Relaxed structures from a DFT study of an ordered monolayer of the thiol C18H38S (R-SH → RS* + H*, R = octadecyl, H* on a surface anion) on bare rutile TiO2(110)

They can include metastable forms, forms that only their symmetry keeps from distorting, and reference structures, such as a clean host or a free molecule. Many lattices were held, and may come from another functional. Learned potentials proposed many of the starting structures, and made any amorphous part.

A slab (36 C, 82 H, 39 O, 2 S and 18 Ti atoms), relaxed in rev-vdW-DF2 with the first 27 atoms held:
177
Lattice="-8.5913 1.7433 0 1.4492 -6.9734 0 0 0 54" pbc="T T F"
H -6.449 -4.726 1
H -4.068 -2.983 1
H -1.687 -1.239 1
H -3.322 -5.462 1.433
H -0.941 -3.719 1.433
O -4.658 -3.648 1.391
O -2.277 -1.905 1.391
H -7.152 -0.232 1.433
O -8.488 1.582 1.391
O -0.466 -4.358 2.001
O -6.676 -0.872 2.001
O -4.296 0.872 2.001
O -5.202 -5.382 3.27
Ti -1.656 -5.23 3.27
O -2.821 -3.639 3.27
Ti -4.761 -3.487 3.27
Ti 0.725 -3.487 3.27
O -6.701 -3.335 3.27
O -0.441 -1.895 3.27
Ti -2.381 -1.743 3.27
O -4.321 -1.591 3.27
Ti -5.486 0 3.27
Ti 0 0 3.27
O -1.94 0.152 3.27
O -0.466 -4.358 4.538
O -6.676 -0.872 4.538
O -4.296 0.872 4.538
O -7.108 -5.209 5.309
O -4.762 -3.504 5.31
O -2.37 -1.742 5.292
O -2.391 -4.211 6.55
Ti -3.603 -2.657 6.459
O -0.015 -2.469 6.527
Ti -1.12 -0.83 6.466
O -0.899 -6.255 6.564
Ti -0.46 -4.357 6.588
O -7.106 -2.765 6.578
O -4.729 -1.027 6.562
Ti -6.669 -0.868 6.584
Ti -4.29 0.864 6.592
O -6.225 1.015 6.56
Ti -5.943 -4.358 6.745
O -2.343 -1.761 7.81
O -4.733 -3.477 7.889
O -8.583 1.71 7.888
O -2.88 -6.086 8.545
O -0.45 -4.319 8.555
O -6.718 -0.841 8.571
Ti -2.377 -1.734 9.575
Ti -7.858 -1.733 9.778
O -4.293 -1.564 9.843
O -1.976 0.135 9.826
Ti -1.711 -5.248 9.906
O -2.777 -3.616 9.865
O -6.715 -3.333 9.949
Ti -5.438 0.075 9.936
O -5.193 -5.345 10.026
Ti -4.736 -3.452 9.999
O -0.465 -1.892 10.022
Ti -0.029 0.002 10.042
O -4.269 0.865 11.09
O -0.453 -4.397 11.178
O -6.643 -0.922 11.18
H -0.051 -5.061 11.811
H -6.17 -1.555 11.799
S -4.462 -2.838 12.313
S 1.188 -6.763 12.397
H -0.85 -2.155 12.436
H -4.63 -5.202 12.713
H -2.228 -4.518 13.236
C -0.647 -1.401 13.211
C -4.383 -4.34 13.347
H -7.141 -0.059 13.438
H -1.563 -1.262 13.809
C -3.022 -4.546 14.002
H 0.228 -3.956 13.963
H -4.636 0.277 13.974
H -5.176 -4.253 14.107
C -8.042 -0.067 14.073
C -3.014 -5.897 14.721
H -2.813 -3.724 14.713
C 0.43 -3.187 14.733
H -0.869 -6.175 14.787
H -6.029 -1.797 14.774
H -7.875 0.7 14.853
H -0.434 -3.208 15.424
H -3.42 -1.374 15.45
H -5.319 1.032 15.424
C -1.729 -6.199 15.484
H -7.126 -3.951 15.468
C -6.876 -1.803 15.488
H -1.539 -5.399 16.227
C -6.92 -3.152 16.206
H -6.654 -1.006 16.225
C -3.235 -0.576 16.197
H -4.773 -3.459 16.259
H -1.098 -0.899 16.317
H 0.82 -4.912 16.914
H -4.112 -0.593 16.874
C -5.628 -3.473 16.963
H -2.256 -3.049 16.996
C -1.974 -0.902 16.994
H -7.322 1.349 16.965
H -3.522 -5.146 17.738
C -5.663 -4.817 17.693
H -5.422 -2.665 17.693
C -2.046 -2.241 17.725
H -1.785 -0.094 17.728
H 0.09 -2.579 17.8
C -4.374 -5.146 18.447
H -6.515 -4.827 18.401
H -2.909 -2.236 18.419
H -1.051 -4.722 18.5
C -0.771 -2.577 18.497
H -6.093 -0.321 18.451
H -4.157 -4.339 19.174
C -0.833 -3.916 19.229
H -0.56 -1.769 19.226
H -3.736 0.141 19.226
C -5.874 0.486 19.179
H -7.287 -2.509 19.281
H -1.687 -3.912 19.933
H -4.863 -2 19.943
C -4.588 0.147 19.934
H -6.725 0.487 19.887
H 0.179 -6.399 19.986
C 0.451 -4.253 19.986
H -2.918 -6.019 20.66
C 0.395 -5.594 20.716
H 0.667 -3.447 20.716
H -2.508 -1.53 20.733
C -4.647 -1.192 20.67
H -6.058 -4.184 20.77
H -0.459 -5.594 21.42
H -3.626 -3.678 21.434
C -3.365 -1.529 21.434
H -5.502 -1.187 21.373
C -6.912 -4.186 21.474
H -0.03 -1.104 21.469
H -6.699 -3.38 22.204
C -3.425 -2.87 22.166
H -3.153 -0.722 22.163
C -8.419 1.445 22.203
H -1.284 -3.187 22.256
H -6.28 1.123 22.284
H -2.4 -5.349 22.914
C -2.151 -3.201 22.945
H -4.29 -2.874 22.856
H -0.691 -0.303 22.895
H -7.401 -1.034 22.957
C -7.143 1.113 22.977
H -5.494 -5.058 23.715
C -2.209 -4.552 23.659
H -1.956 -2.401 23.686
C -7.202 -0.234 23.697
H -0.069 -4.867 23.762
H -5.062 -0.55 23.786
H -3.079 -4.568 24.343
C -0.941 -4.889 24.444
H -6.185 -2.714 24.423
H -8.067 -0.243 24.387
H -2.649 -0.059 24.385
C -5.93 -0.57 24.474
C -1.005 -6.248 25.141
H -0.755 -4.098 25.197
C -5.988 -1.927 25.176
H -5.738 0.223 25.223
H 1.147 -6.602 25.266
H -3.834 -2.275 25.29
H -1.877 -6.267 25.821
C 0.261 -6.597 25.923
H -6.856 -1.945 25.86
C -4.716 -2.27 25.952
H -4.788 -3.263 26.424
H -1.265 -0.619 26.391
H 0.449 -5.863 26.724
H -4.525 -1.532 26.749

A slab (6 H, 39 O and 18 Ti atoms), relaxed in rev-vdW-DF2 with the first 27 atoms held:
63
Lattice="-8.5913 1.7433 0 1.4492 -6.9734 0 0 0 54" pbc="T T F"
H -6.449 -4.726 1
H -4.068 -2.983 1
H -1.687 -1.239 1
H -3.322 -5.462 1.433
H -0.941 -3.719 1.433
O -4.658 -3.648 1.391
O -2.277 -1.905 1.391
H -7.152 -0.232 1.433
O -8.488 1.582 1.391
O -0.466 -4.358 2.001
O -6.676 -0.872 2.001
O -4.296 0.872 2.001
O -5.202 -5.382 3.27
Ti -1.656 -5.23 3.27
O -2.821 -3.639 3.27
Ti -4.761 -3.487 3.27
Ti 0.725 -3.487 3.27
O -6.701 -3.335 3.27
O -0.441 -1.895 3.27
Ti -2.381 -1.743 3.27
O -4.321 -1.591 3.27
Ti -5.486 0 3.27
Ti 0 0 3.27
O -1.94 0.152 3.27
O -0.466 -4.358 4.538
O -6.676 -0.872 4.538
O -4.296 0.872 4.538
O -4.74 -3.499 5.326
O -2.36 -1.755 5.326
O -8.569 1.731 5.327
Ti -5.932 -4.365 6.499
Ti -3.55 -2.624 6.496
Ti -1.17 -0.879 6.496
O -0.878 -6.28 6.58
O -2.403 -4.201 6.595
O -7.09 -2.793 6.58
O -0.022 -2.456 6.595
O -4.71 -1.051 6.58
O -6.232 1.031 6.596
Ti -0.45 -4.369 6.724
Ti -6.66 -0.881 6.724
Ti -4.28 0.861 6.725
O -4.748 -3.492 7.889
O -2.367 -1.748 7.888
O -8.577 1.738 7.889
O -0.444 -4.374 8.581
O -6.655 -0.888 8.581
O -4.274 0.853 8.581
Ti -4.743 -3.498 9.696
Ti -2.362 -1.755 9.696
Ti -8.573 1.733 9.697
O -5.21 -5.355 10.024
O -2.83 -3.613 10.024
O -6.654 -3.385 10.035
O -0.449 -1.869 10.025
O -4.272 -1.642 10.038
O -1.892 0.102 10.035
Ti -1.635 -5.241 10.083
Ti -7.847 -1.755 10.081
Ti -5.465 -0.013 10.082
O -0.448 -4.368 11.161
O -6.658 -0.881 11.16
O -4.278 0.863 11.161

A slab (18 C, 42 H, 26 O, 1 S and 12 Ti atoms), relaxed in rev-vdW-DF2 with the first 18 atoms held:
99
Lattice="-6.2106 3.4867 0 -4.7614 -3.4867 0 0 0 54" pbc="T T F"
H -10.278 0.504 1
H -7.898 2.247 1
H -7.152 -0.232 1.433
H -4.771 1.511 1.433
O -8.488 1.582 1.391
O -6.107 3.325 1.391
O -6.676 -0.872 2.001
O -4.296 0.872 2.001
Ti -2.381 -1.743 3.27
O -4.321 -1.591 3.27
O -9.032 -0.152 3.27
Ti -5.486 0 3.27
Ti 0 0 3.27
O -1.94 0.152 3.27
O -6.651 1.591 3.27
Ti -3.105 1.743 3.27
O -6.676 -0.872 4.538
O -4.296 0.872 4.538
O -8.58 1.741 5.314
O -6.2 3.481 5.305
Ti -7.404 2.599 6.476
O -4.714 -1.024 6.574
O -8.607 -0.721 6.557
O -2.346 0.711 6.576
Ti -9.849 0.808 6.598
Ti -4.278 0.856 6.569
O -6.22 1.027 6.559
Ti -6.679 -0.861 6.686
O -10.951 0.003 7.885
O -8.559 1.719 7.856
O -6.68 -0.837 8.569
O -4.293 0.9 8.562
Ti -8.575 1.731 9.642
O -4.263 -1.576 9.927
Ti -5.416 0.048 9.921
O -1.952 0.117 9.935
Ti -3.154 1.739 9.945
O -8.997 -0.109 10.014
Ti -0.026 0.01 10.005
O -6.669 1.604 10.019
O -4.277 0.872 11.102
O -6.598 -0.941 11.18
H -6.066 -1.576 11.784
S -4.854 -3.09 12.38
H -7.626 0.936 12.35
H -2.37 -0.335 12.792
C -1.388 -0.569 13.244
C -7.356 1.411 13.308
H -8.438 -1.134 13.431
H -6.278 1.207 13.446
H -1.397 -0.143 14.262
H -9.222 1.078 14.349
C -8.103 -0.764 14.419
C -8.166 0.763 14.433
H -7.051 -1.094 14.535
H -4.407 0.147 14.57
H -7.805 1.144 15.409
H -5.259 2.402 15.363
C -4.206 2.091 15.512
C -4.127 0.565 15.558
H -5.173 -2.009 15.73
H -3.076 0.26 15.729
H -8.673 -0.987 16.499
H -6.06 0.234 16.478
C -5.005 -0.056 16.644
C -4.902 -1.579 16.715
H -3.847 -1.87 16.887
H -1.184 -0.668 16.901
H -6.837 -1.907 17.628
H -4.727 0.374 17.628
C -5.782 -2.194 17.801
C -0.915 -0.23 17.883
H -8.18 0.68 18.071
H -6.071 2.969 18.06
H -5.51 -1.756 18.782
H -2.854 -0.556 18.787
C -1.8 -0.844 18.966
C -7.906 1.121 19.05
H -6.851 0.832 19.224
H -4.223 2.036 19.254
H -1.532 -0.405 19.948
H -9.841 0.804 19.966
C -8.787 0.513 20.141
C -8.688 -1.01 20.227
H -7.632 -1.303 20.379
H -4.97 -0.089 20.438
H -8.513 0.955 21.119
H -5.844 2.169 21.183
C -4.788 1.872 21.337
C -4.699 0.348 21.42
H -5.775 -2.24 21.611
H -3.649 0.049 21.603
H -6.644 0.044 22.312
H -4.49 2.309 22.31
C -5.596 -0.256 22.502
C -5.503 -1.78 22.576
H -4.477 -2.105 22.815
H -6.176 -2.194 23.344
H -5.328 0.181 23.481

A slab (18 C, 42 H, 26 O, 1 S and 12 Ti atoms), relaxed in rev-vdW-DF2 with the first 18 atoms held:
99
Lattice="-6.2106 3.4867 0 -4.7614 -3.4867 0 0 0 54" pbc="T T F"
H -10.278 0.504 1
H -7.898 2.247 1
H -7.152 -0.232 1.433
H -4.771 1.511 1.433
O -8.488 1.582 1.391
O -6.107 3.325 1.391
O -6.676 -0.872 2.001
O -4.296 0.872 2.001
Ti -2.381 -1.743 3.27
O -4.321 -1.591 3.27
O -9.032 -0.152 3.27
Ti -5.486 0 3.27
Ti 0 0 3.27
O -1.94 0.152 3.27
O -6.651 1.591 3.27
Ti -3.105 1.743 3.27
O -6.676 -0.872 4.538
O -4.296 0.872 4.538
O -10.937 -0.018 5.305
O -8.558 1.722 5.313
O -4.719 -1.046 6.546
O -2.333 0.701 6.544
Ti -9.734 0.872 6.474
Ti -6.661 -0.876 6.57
O -8.593 -0.731 6.589
O -6.225 1.004 6.586
Ti -7.292 2.663 6.598
Ti -4.262 0.842 6.687
O -2.379 -1.729 7.855
O -6.199 3.471 7.886
O -6.641 -0.925 8.561
O -4.254 0.812 8.569
Ti -8.57 1.735 9.64
Ti -7.784 -1.759 9.941
O -8.984 -0.138 9.926
Ti -5.519 -0.071 9.924
O -6.672 1.556 9.926
O -4.265 -1.623 10.02
Ti -10.912 -0.029 10.003
O -1.938 0.088 10.017
O -6.66 -0.894 11.101
O -4.338 0.922 11.18
H -4.868 1.561 11.781
H -3.268 -0.945 12.327
S -6.068 3.082 12.379
H -8.546 0.322 12.771
C -9.524 0.564 13.228
C -3.55 -1.415 13.284
H -4.628 -1.205 13.41
H -2.467 1.127 13.404
H -9.512 0.145 14.248
H -1.693 -1.084 14.341
C -2.748 -0.765 14.414
C -2.805 0.763 14.393
H -6.495 -0.148 14.542
H -3.857 1.097 14.506
H -5.65 -2.403 15.337
H -3.12 -1.14 15.388
C -6.703 -2.091 15.485
C -6.781 -0.565 15.529
H -7.832 -0.259 15.694
H -5.733 2.009 15.705
H -4.852 -0.236 16.46
H -2.237 0.989 16.473
C -5.908 0.056 16.62
C -6.008 1.579 16.69
H -9.719 0.667 16.877
H -7.063 1.872 16.858
H -6.192 -0.373 17.602
H -4.075 1.905 17.609
C -5.13 2.194 17.779
C -9.995 0.23 17.858
H -4.839 -2.966 18.028
H -2.723 -0.682 18.048
H -8.061 0.551 18.775
H -5.407 1.758 18.759
C -9.115 0.844 18.946
C -3.002 -1.12 19.027
H -6.673 -2.037 19.238
H -4.056 -0.826 19.197
H -9.391 0.408 19.927
H -7.279 2.678 19.95
C -2.122 -0.514 20.121
C -2.217 1.009 20.208
H -5.918 0.082 20.427
H -3.273 1.305 20.352
H -2.402 -0.956 21.098
H -5.069 -2.182 21.183
C -6.124 -1.877 21.326
C -6.202 -0.352 21.407
H -7.251 -0.044 21.58
H -5.098 2.226 21.605
H -6.436 -2.311 22.297
H -4.263 -0.067 22.317
C -5.309 0.245 22.496
C -5.387 1.77 22.567
H -6.412 2.106 22.794
H -4.718 2.177 23.343
H -5.592 -0.188 23.474

A slab (18 C, 42 H, 26 O, 1 S and 12 Ti atoms), relaxed in rev-vdW-DF2 with the first 18 atoms held:
99
Lattice="4.7614 3.4867 0 -3.8299 5.23 0 0 0 54" pbc="T T F"
H -3.136 5.734 1
H -0.756 7.477 1
H -0.01 4.998 1.433
H 2.371 6.741 1.433
O -1.346 6.812 1.391
O 1.035 8.555 1.391
O -1.915 2.615 2.001
O 0.466 4.358 2.001
Ti 0 0 3.27
Ti 2.381 1.743 3.27
O 0.441 1.895 3.27
Ti -0.725 3.487 3.27
O 2.821 3.639 3.27
O -1.89 5.078 3.27
Ti 1.656 5.23 3.27
O 0.491 6.821 3.27
O -1.915 2.615 4.538
O 0.466 4.358 4.538
O -3.802 5.211 5.317
O -1.428 6.952 5.306
O 2.429 4.194 6.547
Ti -2.632 6.075 6.482
O 0.046 2.449 6.552
Ti -1.898 2.592 6.565
O -1.462 4.495 6.591
O 0.933 6.249 6.585
Ti -0.315 7.772 6.594
Ti 0.481 4.339 6.695
O 0 0.02 7.862
O -1.418 6.97 7.884
O -1.872 2.564 8.561
O 0.511 4.322 8.578
Ti -3.791 5.232 9.647
Ti -0.74 3.42 9.928
O -1.909 5.054 9.919
Ti 1.733 5.248 9.943
O 0.549 6.852 9.932
O 0.468 1.86 10.01
O 2.866 3.61 10.031
Ti -1.397 6.965 10.006
O -1.909 2.632 11.1
O 0.442 4.4 11.193
H -0.098 5.034 11.79
H 4.005 4.274 12.325
S -1.303 6.559 12.38
H 0.983 7.259 12.803
C 0 7.528 13.231
C 3.629 3.813 13.255
H 2.55 4.053 13.288
H 0.088 2.82 13.484
H -0.022 7.135 14.261
C -0.394 2.483 14.422
H -1.43 2.874 14.393
H 0.63 0.589 14.48
C -0.414 0.956 14.451
H 0.942 4.937 14.704
H 3.869 4.091 15.386
H 1.38 2.659 15.644
C 0.35 3.071 15.621
C 0.423 4.597 15.622
H -0.604 5.012 15.562
H 1.754 7.032 15.95
H -0.13 2.727 16.559
H 0.201 7.117 16.792
H 2.154 4.74 16.914
C 1.132 5.166 16.852
C 1.222 6.691 16.859
H -2.221 5.633 17.169
H 0.609 4.824 17.766
H 0.056 0.495 18.008
C -2.752 5.301 18.083
C 1.923 7.262 18.092
H -1.817 3.35 18.163
H 2.406 2.505 18.39
H 1.392 6.927 19.005
H 0.849 2.604 19.218
C 1.868 2.176 19.301
C -2.055 5.88 19.314
H -1.035 5.453 19.392
H 3.213 4.607 19.631
H -2.589 5.553 20.227
H 1.64 4.708 20.429
C 2.559 2.752 20.537
C 2.656 4.277 20.53
H -0.253 7.552 20.621
H -0.774 3.211 20.871
H 2.018 2.424 21.445
H -2.338 3.324 21.687
C -1.324 2.885 21.775
C 3.328 4.847 21.78
H -0.421 0.921 21.882
H 0.029 5.327 22.121
H 2.765 4.523 22.677
C -0.636 3.451 23.018
C -0.533 4.976 23.003
H -1.533 5.439 22.96
H 0.375 3.01 23.105
H -1.189 3.124 23.918
H -0.023 5.361 23.9
